Relaxed structures from a DFT study of F on O's site next to Si on Zr's site in ZrO2 (P21/c)

They can include metastable forms and reference structures, such as a clean host or a free molecule. Learned potentials proposed many of the starting structures, and made any amorphous part.

A periodic cell (FO95SiZr47, charge +1), relaxed in HSE06:
144
Lattice="-4.2653 -10.3944 -5.2491 4.2653 -10.3944 5.2491 -11.1837 5.1972 5.2491" pbc="T T T"
Zr -3.368 -10.173 -3.74
O -4.94 -9.067 -2.763
O -4.495 -11.725 -2.501
O -4.477 -6.533 -2.5
O -2.593 -14.676 -1.852
O -2.599 -9.485 -1.857
O -2.574 -4.259 -1.853
O -7.781 -9.498 -1.844
Zr -6.065 -10.619 -1.523
Zr -6.036 -5.419 -1.527
Zr -3.814 -13.216 -1.107
Zr -8.967 -8.015 -1.104
Zr -3.815 -8.029 -1.108
O -2.099 -17.286 -0.778
O -7.28 -12.078 -0.766
O -2.124 -12.073 -0.771
O -12.388 -6.953 -0.827
O -7.271 -6.881 -0.796
O -2.121 -6.889 -0.747
O -5.381 -9.126 -0.158
O -0.217 -3.918 -0.2
O -0.206 -19.523 -0.132
O -5.374 -14.327 -0.136
O -0.224 -14.327 -0.113
O -0.223 -9.156 -0.091
O -10.545 -9.131 -0.136
O -10.512 -3.863 -0.12
O -5.401 -3.909 -0.114
O -10.098 -6.434 0.119
O -4.931 -6.45 0.112
O -4.944 -11.666 0.153
O -3.039 -13.899 0.77
O -8.212 -8.686 0.772
O -3.044 -8.724 0.774
O -13.326 -3.495 0.784
O -8.201 -3.505 0.782
O -3.031 -3.524 0.769
Zr -1.335 -17.97 1.096
Zr -6.514 -12.754 1.132
Zr -1.346 -12.774 1.104
Zr -11.651 -7.585 1.097
Zr -6.506 -7.566 1.076
Zr -1.351 -7.59 1.133
Zr -11.64 -2.35 1.124
Zr -6.554 -2.351 1.108
Zr -1.341 -2.37 1.089
Zr -4.238 -15.36 1.508
Zr 0.904 -15.369 1.527
Zr -9.387 -10.175 1.534
Zr -4.248 -10.178 1.52
Zr -9.417 -4.973 1.541
Zr -4.263 -4.959 1.522
Zr 0.91 -4.99 1.524
Zr -4.257 0.229 1.52
Zr 0.923 -10.223 1.553
O -2.539 -16.487 1.841
O -12.856 -6.114 1.828
O -7.715 -6.098 1.845
O -7.684 -11.275 1.865
O -2.564 -11.32 1.874
O -2.577 -6.125 1.868
O -7.928 -0.904 1.868
O -2.579 -0.925 1.854
Si -9.505 -0.194 1.992
O -5.792 -9.059 2.423
O -5.813 -14.263 2.495
O -0.657 -14.263 2.51
O -10.972 -9.059 2.498
O -0.661 -9.073 2.523
O -0.661 -3.871 2.47
O -10.972 -3.842 2.527
O -5.828 -3.847 2.5
O -5.86 1.34 2.495
O -5.354 -16.919 2.74
O -10.524 -6.521 2.75
O -5.381 -6.522 2.727
O -5.473 -1.317 2.731
O -10.5 -11.738 2.758
O -0.223 -11.73 2.76
O -0.225 -6.535 2.769
O -5.38 -11.714 2.856
O -10.427 -1.34 2.86
O -8.737 0.736 3.316
O -8.626 -14.704 3.422
O -3.473 -14.662 3.393
O -8.648 -9.483 3.403
O -3.483 -9.465 3.418
O 1.678 -9.509 3.425
O -8.633 -4.286 3.411
O -3.494 -4.281 3.403
Zr -6.93 -15.801 3.725
Zr -12.076 -10.612 3.729
Zr -1.795 -10.598 3.73
Zr -12.095 -5.418 3.728
Zr -6.944 -5.413 3.734
Zr -1.798 -5.417 3.725
Zr -6.943 -0.225 3.748
Zr -6.917 -10.523 3.79
Zr -12.132 -0.232 3.761
Zr -4.651 -13.235 4.136
Zr -4.716 -7.979 4.073
Zr 0.473 -8.026 4.146
Zr -9.81 2.334 4.097
Zr -9.812 -13.213 4.164
Zr 0.443 -13.202 4.164
Zr -9.842 -8.003 4.159
Zr -9.822 -2.874 4.232
Zr -4.705 -2.814 4.15
O -8.053 -12.087 4.496
O -3.008 -12.068 4.499
O 2.14 -12.075 4.488
O -2.993 -6.88 4.513
O -8.176 -6.843 4.493
O -8.135 -1.704 4.511
O -6.345 -8.879 4.883
O -1.126 -9.111 5.139
O -6.264 -3.914 5.128
O -10.935 -11.66 5.375
O -0.681 -11.649 5.387
O -10.965 -6.482 5.382
O -0.648 -6.462 5.386
O -5.779 -6.42 5.36
O -10.981 -1.275 5.412
O -5.797 -1.262 5.38
O -10.946 3.92 5.355
O -5.843 -11.292 5.726
O -9.044 -8.744 6.016
F -3.952 -8.674 6.045
O 1.217 -8.698 6.038
O -3.931 -3.507 6.034
O -9.058 1.649 5.98
O -9.056 -3.53 6.069
Zr -7.309 -7.66 6.297
Zr -2.172 -7.537 6.357
Zr -7.355 -2.386 6.373
Zr -5.125 -4.981 6.762
O -8.569 -6.143 7.103
O -3.43 -6.121 7.106
O -8.581 -0.918 7.111
O -8.596 -11.346 7.162
O -6.52 -9.318 7.528
O -6.676 -3.895 7.757
O -6.259 -6.643 7.975
Zr -7.807 -5.45 8.957

A periodic cell (FO95SiZr47, charge -1), relaxed in HSE06:
144
Lattice="-4.2653 -10.3944 -5.2491 4.2653 -10.3944 5.2491 -11.1837 5.1972 5.2491" pbc="T T T"
Zr -3.373 -10.173 -3.718
O -4.946 -9.058 -2.748
O -4.494 -11.726 -2.477
O -4.466 -6.528 -2.52
O -2.619 -14.697 -1.835
O -7.757 -9.496 -1.833
O -2.62 -9.498 -1.832
O -2.616 -4.317 -1.821
Zr -6.063 -10.627 -1.513
Zr -6.043 -5.415 -1.534
Zr -3.819 -13.213 -1.092
Zr -8.96 -8.01 -1.095
Zr -3.834 -8.024 -1.104
O -2.095 -17.3 -0.792
O -7.268 -12.105 -0.785
O -2.121 -12.092 -0.792
O -12.369 -6.879 -0.755
O -7.254 -6.89 -0.786
O -2.113 -6.927 -0.796
O -0.272 -14.328 -0.154
O -0.216 -19.533 -0.127
O -5.387 -14.334 -0.117
O -10.535 -9.12 -0.123
O -5.386 -9.134 -0.132
O -0.245 -9.11 -0.125
O -10.519 -3.946 -0.11
O -5.377 -3.933 -0.123
O -0.226 -3.927 -0.126
O -4.944 -11.667 0.135
O -10.047 -6.465 0.134
O -4.914 -6.462 0.087
O -3.051 -13.889 0.789
O -8.202 -8.701 0.788
O -3.059 -8.697 0.78
O -13.354 -3.486 0.801
O -8.167 -3.527 0.785
O -3.053 -3.495 0.781
Zr -1.331 -17.971 1.089
Zr -6.521 -12.791 1.103
Zr -1.344 -12.768 1.094
Zr -11.624 -7.562 1.108
Zr -6.488 -7.58 1.092
Zr -1.35 -7.588 1.112
Zr -11.639 -2.377 1.113
Zr -6.476 -2.389 1.098
Zr -1.352 -2.385 1.111
Zr -4.243 -15.373 1.526
Zr 0.895 -15.36 1.525
Zr -9.396 -10.177 1.529
Zr -4.258 -10.173 1.535
Zr 0.878 -10.154 1.522
Zr -9.385 -4.977 1.541
Zr -4.25 -4.988 1.518
Zr 0.896 -4.968 1.523
Zr -4.249 0.219 1.528
O -2.533 -16.492 1.832
O -7.703 -11.296 1.831
O -2.552 -11.303 1.835
O -12.849 -6.089 1.842
O -2.532 -6.083 1.813
O -7.692 -0.891 1.812
O -2.555 -0.905 1.848
O -7.721 -6.145 1.89
O -5.809 -14.259 2.507
O -0.675 -14.257 2.5
O -10.971 -9.06 2.496
O -5.828 -9.063 2.471
O -0.683 -9.058 2.505
O -10.973 -3.872 2.506
O -5.817 -3.878 2.507
O -0.672 -3.861 2.503
O -5.809 1.339 2.503
O -10.511 -11.724 2.745
O -0.222 -11.723 2.743
O -10.528 -6.526 2.748
O -5.357 -6.55 2.66
O -0.21 -6.535 2.748
O -5.381 -1.34 2.749
O -5.348 -16.92 2.751
O -5.365 -11.737 2.757
O -10.533 -1.339 2.761
O -3.48 -14.697 3.411
O -8.588 -14.643 3.404
O -8.638 -9.476 3.446
O -3.47 -9.489 3.388
O 1.665 -9.488 3.396
O -8.631 -4.279 3.412
O -3.486 -4.304 3.401
O -8.623 0.957 3.37
Zr -6.927 -15.791 3.715
Zr -12.093 -10.621 3.717
Zr -6.913 -10.624 3.733
Zr -1.8 -10.61 3.721
Zr -12.1 -5.405 3.727
Zr -6.892 -5.428 3.737
Zr -1.784 -5.426 3.725
Zr -6.945 -0.2 3.72
Zr -12.118 -0.262 3.773
Zr -9.823 -13.223 4.137
Zr 0.466 -13.202 4.145
Zr -9.887 -8.011 4.125
Zr 0.465 -8.026 4.148
Zr -9.835 -2.818 4.146
Zr -4.693 -13.221 4.16
Zr -4.718 -7.997 4.17
Zr -4.706 -2.838 4.164
Zr -9.806 2.446 4.182
O -2.92 -6.935 4.433
O -8.134 -12.084 4.481
O -2.987 -12.099 4.467
O 2.166 -12.094 4.462
O -8.154 -1.663 4.457
O -8.198 -6.835 4.57
O -6.069 -9.301 5.039
O -1.093 -9.142 5.129
O -6.324 -3.879 5.128
O -5.593 -6.308 5.174
O -5.783 -11.745 5.405
O -0.652 -11.667 5.376
O -10.951 -11.648 5.369
O -0.623 -6.458 5.378
O -10.997 -6.431 5.356
O -10.98 -1.261 5.387
O -5.809 -1.246 5.371
O -10.977 3.921 5.436
O -3.882 -8.689 6.035
O 1.23 -8.701 6.037
O -9.103 -3.468 6.04
O -3.954 -3.515 6.032
O -9.077 1.723 6.048
O -9.266 -8.512 6.085
Si -7.87 -7.434 6.228
Zr -2.207 -7.565 6.343
Zr -7.371 -2.378 6.346
Zr -5.088 -10.17 6.716
Zr -5.182 -5.054 6.759
O -8.555 -11.228 7.07
O -8.61 -6.085 7.058
O -3.41 -6.094 7.085
O -8.582 -0.881 7.078
O -6.713 -3.851 7.746
F -6.657 -9.203 7.888
O -6.101 -6.383 8.202
Zr -7.785 -5.436 8.962

A periodic cell (FO95SiZr47, charge +1), relaxed in DD-r2SCAN (20.6% exact exchange):
144
Lattice="-4.2734 -10.3983 -5.2344 4.2734 -10.3983 5.2344 -11.1317 5.1992 5.2344" pbc="T T T"
Zr -3.372 -10.181 -3.731
O -4.943 -9.066 -2.751
O -4.482 -11.73 -2.503
O -4.468 -6.534 -2.5
O -2.608 -14.701 -1.83
O -7.781 -9.522 -1.821
O -2.614 -9.508 -1.836
O -2.587 -4.278 -1.832
Zr -6.051 -10.616 -1.521
Zr -6.025 -5.412 -1.523
Zr -3.808 -13.213 -1.105
Zr -8.947 -8.011 -1.101
Zr -3.808 -8.024 -1.107
O -2.08 -17.311 -0.796
O -7.245 -12.103 -0.785
O -2.104 -12.098 -0.789
O -12.336 -6.975 -0.843
O -7.237 -6.904 -0.814
O -2.098 -6.911 -0.767
O -5.372 -9.129 -0.153
O -0.222 -3.919 -0.198
O -0.212 -19.53 -0.127
O -5.368 -14.332 -0.129
O -0.23 -14.332 -0.108
O -0.23 -9.158 -0.087
O -10.521 -9.136 -0.129
O -10.49 -3.87 -0.114
O -5.394 -3.909 -0.108
O -4.921 -11.666 0.142
O -10.059 -6.436 0.113
O -4.908 -6.447 0.104
O -3.044 -13.88 0.787
O -8.2 -8.666 0.788
O -3.048 -8.703 0.788
O -13.299 -3.474 0.798
O -8.195 -3.478 0.801
O -3.034 -3.503 0.784
Zr -1.325 -17.98 1.093
Zr -6.488 -12.764 1.126
Zr -1.336 -12.781 1.101
Zr -11.609 -7.592 1.094
Zr -6.48 -7.572 1.072
Zr -1.34 -7.596 1.126
Zr -11.599 -2.355 1.119
Zr -6.528 -2.354 1.104
Zr -1.328 -2.375 1.083
Zr -4.222 -15.368 1.505
Zr 0.906 -15.378 1.522
Zr -9.354 -10.183 1.529
Zr -4.231 -10.185 1.514
Zr 0.926 -10.228 1.547
Zr -9.384 -4.979 1.536
Zr -4.246 -4.964 1.517
Zr 0.912 -4.995 1.518
Zr -4.239 0.226 1.516
O -2.51 -16.468 1.817
O -7.638 -11.259 1.84
O -2.532 -11.3 1.848
O -12.795 -6.093 1.803
O -7.668 -6.075 1.819
O -2.548 -6.106 1.844
O -7.888 -0.878 1.842
O -2.547 -0.902 1.828
Si -9.462 -0.193 1.975
O -5.772 -9.06 2.421
O -5.797 -14.265 2.495
O -0.652 -14.264 2.509
O -10.937 -9.06 2.497
O -0.654 -9.072 2.52
O -0.657 -3.869 2.467
O -10.939 -3.84 2.525
O -5.808 -3.844 2.498
O -5.841 1.344 2.493
O -5.321 -16.925 2.725
O -10.451 -11.742 2.744
O -0.204 -11.735 2.746
O -10.476 -6.524 2.736
O -5.349 -6.526 2.713
O -5.439 -1.315 2.716
O -5.343 -11.718 2.836
O -0.205 -6.537 2.752
O -10.375 -1.342 2.835
O -8.71 0.723 3.321
O -8.605 -14.732 3.431
O -3.469 -14.685 3.405
O -8.623 -9.507 3.411
O -3.472 -9.485 3.423
O 1.671 -9.531 3.434
O -8.611 -4.307 3.418
O -3.487 -4.304 3.412
Zr -6.894 -15.801 3.715
Zr -12.025 -10.609 3.717
Zr -1.773 -10.595 3.718
Zr -12.044 -5.413 3.717
Zr -6.907 -5.408 3.723
Zr -1.777 -5.413 3.713
Zr -12.076 -0.226 3.743
Zr -6.908 -0.216 3.735
Zr -6.877 -10.522 3.778
Zr -4.628 -13.228 4.129
Zr -9.798 -8 4.146
Zr -4.686 -7.978 4.062
Zr 0.486 -8.021 4.133
Zr -4.677 -2.808 4.137
Zr -9.762 2.341 4.083
Zr -9.767 -13.21 4.151
Zr 0.457 -13.2 4.152
Zr -9.78 -2.866 4.217
O -7.996 -12.111 4.464
O -2.966 -12.091 4.467
O 2.167 -12.098 4.456
O -8.122 -6.861 4.462
O -2.954 -6.902 4.485
O -8.079 -1.723 4.477
O -6.31 -8.885 4.876
O -1.109 -9.115 5.129
O -6.233 -3.917 5.118
O -5.734 -6.421 5.338
O -10.883 3.925 5.331
O -10.876 -11.66 5.352
O -0.65 -11.649 5.365
O -10.905 -6.48 5.361
O -0.62 -6.46 5.363
O -10.919 -1.271 5.386
O -5.752 -1.26 5.358
O -5.79 -11.298 5.694
O -9.008 -8.726 6.016
F -3.936 -8.661 6.046
O 1.221 -8.677 6.04
O -3.912 -3.487 6.035
O -9.023 1.672 5.979
O -9.024 -3.506 6.069
Zr -7.263 -7.665 6.28
Zr -2.141 -7.544 6.338
Zr -7.308 -2.389 6.354
Zr -5.087 -4.988 6.743
O -8.531 -11.33 7.123
O -8.501 -6.121 7.064
O -3.381 -6.104 7.068
O -8.513 -0.895 7.072
O -6.467 -9.327 7.5
O -6.634 -3.891 7.739
O -6.202 -6.646 7.945
Zr -7.747 -5.443 8.932

A periodic cell (FO95SiZr47, charge -1), relaxed in DD-r2SCAN (20.6% exact exchange):
144
Lattice="-4.2734 -10.3983 -5.2344 4.2734 -10.3983 5.2344 -11.1317 5.1992 5.2344" pbc="T T T"
Zr -3.381 -10.179 -3.708
O -4.95 -9.056 -2.734
O -4.482 -11.729 -2.477
O -4.454 -6.529 -2.519
O -2.637 -14.725 -1.81
O -7.758 -9.52 -1.809
O -2.64 -9.526 -1.804
O -2.631 -4.337 -1.799
Zr -6.049 -10.622 -1.509
Zr -6.03 -5.409 -1.53
Zr -3.814 -13.21 -1.089
Zr -8.939 -8.006 -1.093
Zr -3.828 -8.019 -1.101
O -2.074 -17.329 -0.812
O -7.232 -12.129 -0.803
O -2.099 -12.12 -0.813
O -2.09 -6.952 -0.818
O -12.319 -6.903 -0.774
O -7.219 -6.912 -0.802
O -0.223 -19.541 -0.121
O -5.379 -14.339 -0.111
O -0.278 -14.334 -0.149
O -10.511 -9.124 -0.116
O -5.377 -9.137 -0.125
O -0.252 -9.112 -0.118
O -10.498 -3.946 -0.102
O -5.369 -3.934 -0.118
O -0.235 -3.927 -0.122
O -4.92 -11.666 0.129
O -10.01 -6.462 0.128
O -4.893 -6.459 0.083
O -3.056 -13.867 0.807
O -8.19 -8.68 0.804
O -3.064 -8.67 0.798
O -13.333 -3.457 0.824
O -8.154 -3.507 0.8
O -3.06 -3.469 0.798
Zr -1.321 -17.981 1.085
Zr -6.495 -12.797 1.1
Zr -1.334 -12.775 1.091
Zr -11.587 -7.568 1.103
Zr -6.463 -7.585 1.091
Zr -1.341 -7.592 1.108
Zr -11.6 -2.379 1.109
Zr -6.452 -2.393 1.095
Zr -1.342 -2.388 1.107
Zr -4.226 -15.381 1.521
Zr 0.897 -15.367 1.519
Zr -9.365 -10.183 1.524
Zr -4.241 -10.178 1.531
Zr 0.878 -10.159 1.516
Zr -9.355 -4.981 1.538
Zr -4.233 -4.991 1.514
Zr 0.897 -4.973 1.517
Zr -4.232 0.216 1.523
O -2.501 -16.472 1.805
O -7.658 -11.275 1.807
O -2.519 -11.278 1.807
O -12.788 -6.062 1.814
O -2.5 -6.057 1.786
O -7.645 -0.869 1.787
O -2.523 -0.879 1.823
O -7.679 -6.127 1.871
O -5.788 -14.258 2.506
O -0.672 -14.257 2.498
O -10.938 -9.058 2.494
O -5.81 -9.061 2.472
O -0.678 -9.056 2.504
O -10.939 -3.867 2.506
O -5.798 -3.875 2.506
O -0.668 -3.857 2.502
O -5.789 1.344 2.501
O -5.313 -16.926 2.737
O -10.464 -11.726 2.731
O -5.331 -11.739 2.743
O -0.203 -11.726 2.728
O -5.326 -6.551 2.653
O -10.481 -6.528 2.734
O -0.192 -6.536 2.733
O -10.483 -1.337 2.746
O -5.344 -1.34 2.734
O -8.562 -14.663 3.417
O -3.473 -14.725 3.42
O -3.463 -9.511 3.397
O 1.658 -9.513 3.404
O -8.61 -4.3 3.423
O -3.477 -4.323 3.408
O -8.595 0.937 3.381
O -8.615 -9.494 3.456
Zr -6.89 -15.789 3.706
Zr -12.044 -10.617 3.705
Zr -6.878 -10.62 3.723
Zr -1.779 -10.606 3.711
Zr -12.05 -5.398 3.716
Zr -6.86 -5.425 3.731
Zr -1.764 -5.42 3.714
Zr -6.907 -0.193 3.709
Zr -12.067 -0.253 3.761
Zr -9.782 -13.218 4.126
Zr -4.664 -13.218 4.147
Zr 0.479 -13.199 4.132
Zr -9.847 -8.006 4.112
Zr 0.478 -8.022 4.135
Zr -9.793 -2.81 4.135
Zr -4.692 -7.993 4.164
Zr -4.677 -2.83 4.151
Zr -9.764 2.453 4.165
O -2.943 -12.125 4.433
O 2.191 -12.117 4.43
O -2.881 -6.956 4.401
O -8.097 -1.684 4.426
O -8.078 -12.107 4.451
O -8.144 -6.857 4.553
O -6.037 -9.308 5.032
O -1.077 -9.144 5.12
O -6.291 -3.881 5.118
O -5.552 -6.305 5.162
O -10.892 -11.647 5.347
O -10.939 -6.426 5.333
O -5.764 -1.243 5.35
O -5.738 -11.748 5.384
O -0.623 -11.667 5.353
O -0.594 -6.456 5.354
O -10.92 -1.257 5.364
O -10.919 3.926 5.413
O -3.865 -8.666 6.04
O 1.233 -8.679 6.038
O -3.933 -3.49 6.032
O -9.07 -3.444 6.043
O -9.046 1.749 6.05
O -9.244 -8.483 6.089
Si -7.84 -7.438 6.217
Zr -2.176 -7.57 6.325
Zr -7.325 -2.381 6.329
Zr -5.052 -10.178 6.7
Zr -5.138 -5.054 6.741
O -8.482 -11.198 7.026
O -8.541 -6.062 7.015
O -3.353 -6.068 7.047
O -8.513 -0.855 7.037
O -6.67 -3.847 7.731
F -6.603 -9.205 7.877
O -6.042 -6.382 8.171
Zr -7.727 -5.432 8.936

A periodic cell (FO95SiZr47, charge +1), relaxed in r2SCAN:
144
Lattice="-4.2817 -10.4501 -5.2588 4.2817 -10.4501 5.2588 -11.1779 5.2251 5.2588" pbc="T T T"
Zr -3.382 -10.227 -3.751
O -4.961 -9.111 -2.765
O -4.491 -11.789 -2.513
O -4.477 -6.567 -2.51
O -2.616 -14.778 -1.833
O -7.806 -9.572 -1.824
O -2.622 -9.559 -1.839
O -2.596 -4.304 -1.833
Zr -6.068 -10.674 -1.526
Zr -6.042 -5.444 -1.528
Zr -3.823 -13.284 -1.113
Zr -8.978 -8.056 -1.108
Zr -3.822 -8.069 -1.114
O -12.378 -7.014 -0.853
O -2.086 -17.401 -0.805
O -7.27 -12.167 -0.793
O -2.11 -12.162 -0.798
O -2.104 -6.95 -0.776
O -7.261 -6.941 -0.823
O -5.395 -9.175 -0.154
O -0.226 -3.938 -0.202
O -0.216 -19.628 -0.129
O -5.39 -14.405 -0.132
O -0.235 -14.404 -0.11
O -10.56 -9.182 -0.129
O -0.234 -9.205 -0.089
O -10.531 -3.892 -0.115
O -5.417 -3.93 -0.109
O -4.936 -11.724 0.144
O -10.091 -6.467 0.115
O -4.922 -6.479 0.106
O -3.056 -13.946 0.796
O -8.23 -8.705 0.797
O -3.06 -8.742 0.797
O -13.349 -3.487 0.808
O -8.227 -3.491 0.81
O -3.047 -3.515 0.793
Zr -1.329 -18.064 1.1
Zr -6.511 -12.822 1.134
Zr -1.341 -12.84 1.108
Zr -11.65 -7.625 1.101
Zr -6.503 -7.605 1.079
Zr -1.344 -7.629 1.133
Zr -11.641 -2.363 1.125
Zr -6.552 -2.36 1.111
Zr -1.332 -2.382 1.089
Zr -4.242 -15.44 1.509
Zr 0.904 -15.45 1.527
Zr -9.391 -10.229 1.535
Zr -4.25 -10.231 1.519
Zr -9.423 -4.999 1.541
Zr -4.266 -4.984 1.522
Zr 0.912 -5.014 1.522
Zr -4.257 0.232 1.52
Zr 0.926 -10.274 1.552
O -2.521 -16.547 1.821
O -7.667 -11.312 1.844
O -12.842 -6.12 1.806
O -7.698 -6.101 1.822
O -2.558 -6.132 1.846
O -7.913 -0.879 1.847
O -2.557 -0.902 1.831
O -2.543 -11.352 1.851
Si -9.496 -0.192 1.984
O -5.8 -9.105 2.432
O -5.824 -14.336 2.505
O -0.662 -14.334 2.519
O -10.982 -9.103 2.508
O -0.664 -9.116 2.53
O -10.984 -3.858 2.536
O -5.836 -3.862 2.508
O -0.666 -3.887 2.477
O -5.867 1.351 2.504
O -5.339 -17.011 2.74
O -10.513 -6.557 2.75
O -5.368 -6.559 2.726
O -5.456 -1.323 2.73
O -10.489 -11.801 2.758
O -5.364 -11.778 2.85
O -0.205 -11.793 2.76
O -0.206 -6.57 2.766
O -10.412 -1.35 2.846
O -8.741 0.723 3.34
O -3.487 -14.762 3.425
O -8.659 -9.559 3.434
O -3.491 -9.537 3.444
O -8.646 -4.333 3.44
O -3.505 -4.329 3.433
O -8.641 -14.81 3.453
O 1.672 -9.582 3.455
Zr -6.921 -15.885 3.735
Zr -12.071 -10.666 3.737
Zr -1.783 -10.651 3.738
Zr -12.089 -5.444 3.737
Zr -6.934 -5.439 3.742
Zr -1.787 -5.445 3.732
Zr -6.904 -10.578 3.799
Zr -12.124 -0.232 3.762
Zr -6.93 -0.223 3.756
Zr -4.652 -13.3 4.146
Zr -4.71 -8.023 4.08
Zr -9.804 2.347 4.098
Zr -9.809 -13.28 4.168
Zr 0.45 -13.269 4.17
Zr 0.481 -8.066 4.15
Zr -9.841 -8.044 4.163
Zr -9.821 -2.885 4.234
Zr -4.7 -2.827 4.155
O -8.029 -12.175 4.479
O -2.982 -12.154 4.483
O 2.169 -12.163 4.471
O -8.156 -6.899 4.477
O -2.97 -6.939 4.502
O -8.111 -1.735 4.493
O -6.343 -8.929 4.899
O -6.265 -3.938 5.141
O -1.123 -9.161 5.152
O -10.919 -11.717 5.379
O -0.656 -11.706 5.392
O -10.947 -6.511 5.387
O -5.759 -6.453 5.364
O -0.625 -6.493 5.389
O -10.962 -1.276 5.411
O -5.775 -1.266 5.385
O -10.926 3.946 5.357
O -5.817 -11.35 5.718
O -9.063 1.684 6.011
O -9.049 -8.764 6.051
F -3.958 -8.703 6.078
O 1.218 -8.717 6.072
O -9.065 -3.519 6.102
O -3.934 -3.502 6.069
Zr -7.295 -7.7 6.312
Zr -2.155 -7.578 6.37
Zr -7.34 -2.396 6.386
Zr -5.116 -5.007 6.772
O -8.539 -6.147 7.09
O -3.401 -6.131 7.096
O -8.552 -0.896 7.099
O -8.57 -11.382 7.15
O -6.499 -9.369 7.534
O -6.671 -3.909 7.775
O -6.232 -6.679 7.984
Zr -7.785 -5.475 8.975

A periodic cell (FO95SiZr47, charge -1), relaxed in r2SCAN:
144
Lattice="-4.2817 -10.4501 -5.2588 4.2817 -10.4501 5.2588 -11.1779 5.2251 5.2588" pbc="T T T"
Zr -3.389 -10.225 -3.726
O -4.967 -9.1 -2.747
O -4.491 -11.788 -2.488
O -4.463 -6.562 -2.53
O -2.643 -14.801 -1.813
O -7.784 -9.571 -1.812
O -2.647 -9.577 -1.807
O -2.637 -4.36 -1.804
Zr -6.066 -10.68 -1.514
Zr -6.047 -5.44 -1.536
Zr -3.827 -13.28 -1.097
Zr -3.841 -8.063 -1.108
Zr -8.972 -8.05 -1.101
O -2.081 -17.419 -0.819
O -7.256 -12.192 -0.81
O -2.103 -12.184 -0.821
O -7.242 -6.951 -0.812
O -2.096 -6.988 -0.826
O -12.362 -6.942 -0.783
O -0.226 -19.638 -0.122
O -5.4 -14.411 -0.113
O -0.28 -14.406 -0.15
O -10.552 -9.17 -0.118
O -5.399 -9.183 -0.125
O -0.256 -9.159 -0.12
O -10.538 -3.964 -0.104
O -5.391 -3.954 -0.12
O -0.237 -3.947 -0.126
O -4.934 -11.723 0.131
O -10.043 -6.492 0.129
O -4.906 -6.491 0.085
O -3.067 -13.933 0.816
O -8.221 -8.719 0.813
O -3.076 -8.71 0.807
O -13.381 -3.47 0.833
O -8.185 -3.519 0.809
O -3.071 -3.484 0.806
Zr -1.325 -18.065 1.093
Zr -6.518 -12.856 1.107
Zr -1.337 -12.834 1.099
Zr -11.628 -7.6 1.111
Zr -6.486 -7.618 1.098
Zr -1.343 -7.625 1.115
Zr -11.641 -2.385 1.117
Zr -6.473 -2.4 1.102
Zr -1.346 -2.395 1.114
Zr -4.246 -15.453 1.525
Zr 0.898 -15.439 1.524
Zr -9.402 -10.229 1.529
Zr -4.259 -10.224 1.536
Zr 0.879 -10.208 1.522
Zr -9.392 -4.999 1.542
Zr -4.251 -5.012 1.519
Zr 0.897 -4.993 1.522
Zr -4.252 0.222 1.528
O -2.512 -16.551 1.808
O -7.687 -11.327 1.812
O -2.53 -11.331 1.81
O -12.835 -6.089 1.817
O -2.511 -6.086 1.791
O -7.673 -0.869 1.789
O -2.534 -0.881 1.827
O -7.706 -6.151 1.871
O -5.816 -14.328 2.516
O -0.681 -14.328 2.509
O -10.984 -9.104 2.504
O -5.836 -9.105 2.486
O -0.685 -9.101 2.515
O -10.985 -3.884 2.516
O -5.824 -3.893 2.516
O -0.676 -3.876 2.511
O -5.817 1.352 2.511
O -10.5 -11.787 2.745
O -0.203 -11.785 2.742
O -10.518 -6.561 2.748
O -5.343 -6.583 2.669
O -0.192 -6.57 2.747
O -5.364 -1.347 2.749
O -5.333 -17.011 2.75
O -5.351 -11.798 2.757
O -10.519 -1.342 2.759
O -3.491 -14.801 3.441
O -8.601 -14.745 3.44
O -3.481 -9.562 3.42
O 1.66 -9.564 3.426
O -8.644 -4.323 3.442
O -3.494 -4.348 3.43
O -8.636 0.936 3.402
O -8.65 -9.545 3.475
Zr -6.917 -15.872 3.725
Zr -12.09 -10.676 3.725
Zr -6.906 -10.677 3.744
Zr -1.788 -10.663 3.73
Zr -6.886 -5.454 3.747
Zr -1.772 -5.453 3.734
Zr -12.095 -5.43 3.735
Zr -6.935 -0.2 3.728
Zr -12.112 -0.258 3.779
Zr -9.824 -13.289 4.145
Zr 0.473 -13.269 4.149
Zr -9.89 -8.054 4.129
Zr -4.687 -13.288 4.164
Zr 0.473 -8.068 4.152
Zr -4.719 -8.038 4.181
Zr -9.834 -2.829 4.153
Zr -4.7 -2.85 4.169
Zr -9.806 2.46 4.182
O -2.958 -12.189 4.448
O 2.194 -12.181 4.446
O -2.903 -6.99 4.42
O -8.13 -1.696 4.442
O -8.112 -12.171 4.466
O -8.175 -6.894 4.565
O -6.085 -9.341 5.064
O -1.092 -9.19 5.143
O -6.323 -3.903 5.143
O -5.591 -6.349 5.199
O -5.763 -11.8 5.408
O -10.934 -11.705 5.373
O -0.628 -11.723 5.38
O -10.978 -6.46 5.36
O -0.601 -6.488 5.38
O -10.961 -1.262 5.39
O -5.788 -1.249 5.376
O -10.96 3.948 5.438
O -3.891 -8.706 6.072
O 1.23 -8.719 6.072
O -9.269 -8.531 6.119
O -9.11 -3.459 6.076
O -3.955 -3.505 6.067
O -9.086 1.762 6.083
Si -7.871 -7.466 6.234
Zr -2.192 -7.603 6.356
Zr -7.356 -2.389 6.361
Zr -5.081 -10.225 6.731
Zr -5.169 -5.076 6.77
O -8.572 -6.091 7.044
O -8.52 -11.252 7.055
O -3.376 -6.095 7.075
O -8.552 -0.857 7.066
O -6.708 -3.867 7.768
F -6.651 -9.236 7.898
O -6.078 -6.426 8.201
Zr -7.763 -5.463 8.98
